Relaxed point defects in TiO2 (Pbca)

Each is one defect in a periodic cell, named by the atoms that it adds and removes. Nearby atoms may have rearranged, and its site needn't be the most stable one. Unless it was free, the lattice is the bulk crystal's, which may come from another functional.

One interstitial Ag atom (AgO64Ti32, charge +1), relaxed in r2SCAN:
97
Lattice="0 0 -9.9828 9.4878 0 -4.9914 0 -9.7166 -4.9914" pbc="T T T"
O 7.376 -8.511 -17
O 5.002 -8.827 -16.708
O 9.163 -6.467 -16.616
Ti 8.167 -5.075 -15.772
Ti 6.091 -7.447 -15.74
O 2.528 -8.433 -15.445
Ag 4.251 -9.482 -14.689
O 6.847 -6.001 -14.554
O 7.394 -8.475 -14.512
O 7.391 -3.603 -14.523
Ti 1.283 -9.456 -14.201
Ti 3.405 -6.93 -14.136
O 9.159 -5.662 -14.116
O 5.049 -3.238 -14.113
O 9.17 -0.813 -14.111
O 5.217 -7.809 -13.909
O 0.303 -8.095 -13.319
Ti 8.146 -7.021 -13.267
O 4.374 -5.558 -13.334
Ti 6.066 -4.594 -13.252
Ti 8.142 -2.18 -13.246
Ti 6.21 -9.496 -13.099
O 2.67 -8.461 -12.931
O 2.064 -6.032 -12.909
O 2.625 -3.611 -12.901
O 7.429 -8.501 -11.983
O 6.819 -6.082 -12.042
O 7.383 -3.648 -12.03
O 6.81 -1.215 -12.011
Ti 1.317 -7.525 -11.697
Ti 3.407 -5.071 -11.674
Ti 1.294 -2.671 -11.676
O 5.064 -8.931 -11.611
O 9.153 -6.45 -11.623
O 5.061 -4.065 -11.621
O 9.153 -1.601 -11.627
O 4.396 -1.701 -10.889
O 0.282 -8.893 -10.84
Ti 6.038 -7.519 -10.754
O 4.41 -6.473 -10.843
Ti 8.132 -5.081 -10.755
O 0.307 -4.045 -10.826
Ti 6.041 -2.671 -10.767
Ti 8.127 -0.235 -10.757
O 2.068 -1.244 -10.475
O 2.629 -8.523 -10.447
O 2.074 -6.098 -10.417
O 2.633 -3.686 -10.404
O 7.378 -8.473 -9.504
O 6.816 -6.048 -9.535
O 7.385 -3.624 -9.527
O 6.819 -1.197 -9.501
Ti 1.257 -9.454 -9.241
O 5.029 -8.112 -9.165
Ti 3.409 -7.044 -9.212
Ti 1.295 -4.633 -9.18
O 5.028 -3.307 -9.164
Ti 3.377 -2.27 -9.194
O 9.157 -5.67 -9.132
O 9.149 -0.805 -9.134
Ti 6.071 -9.448 -8.263
O 0.277 -8.084 -8.334
Ti 8.16 -7.036 -8.265
O 4.416 -5.698 -8.313
Ti 6.043 -4.612 -8.27
O 0.293 -3.234 -8.337
Ti 8.171 -2.206 -8.267
O 4.527 -1.079 -8.109
O 2.6 -8.494 -7.973
O 2.096 -1.177 -7.963
O 2.076 -6.062 -7.925
O 2.621 -3.639 -7.922
O 6.824 -6.088 -7.036
O 7.374 -3.656 -7.036
O 6.878 -1.225 -6.985
Ti 1.263 -7.491 -6.71
Ti 3.412 -5.101 -6.698
Ti 1.279 -2.667 -6.708
Ti 3.403 -0.283 -6.666
O 5.035 -4.032 -6.636
O 9.176 -1.621 -6.634
O 0.264 -8.896 -5.838
O 4.416 -6.467 -5.806
O 0.287 -4.029 -5.837
O 4.425 -1.61 -5.767
Ti 6.048 -2.676 -5.745
Ti 8.183 -0.253 -5.726
O 2.069 -1.232 -5.468
O 2.08 -6.033 -5.433
O 2.63 -3.646 -5.433
O 6.824 -1.188 -4.511
Ti 1.295 -4.608 -4.206
Ti 3.38 -2.228 -4.232
O 4.41 -0.831 -3.371
O 0.288 -3.243 -3.347
O 2.029 -1.218 -3.017
Ti 3.33 -0.274 -1.95
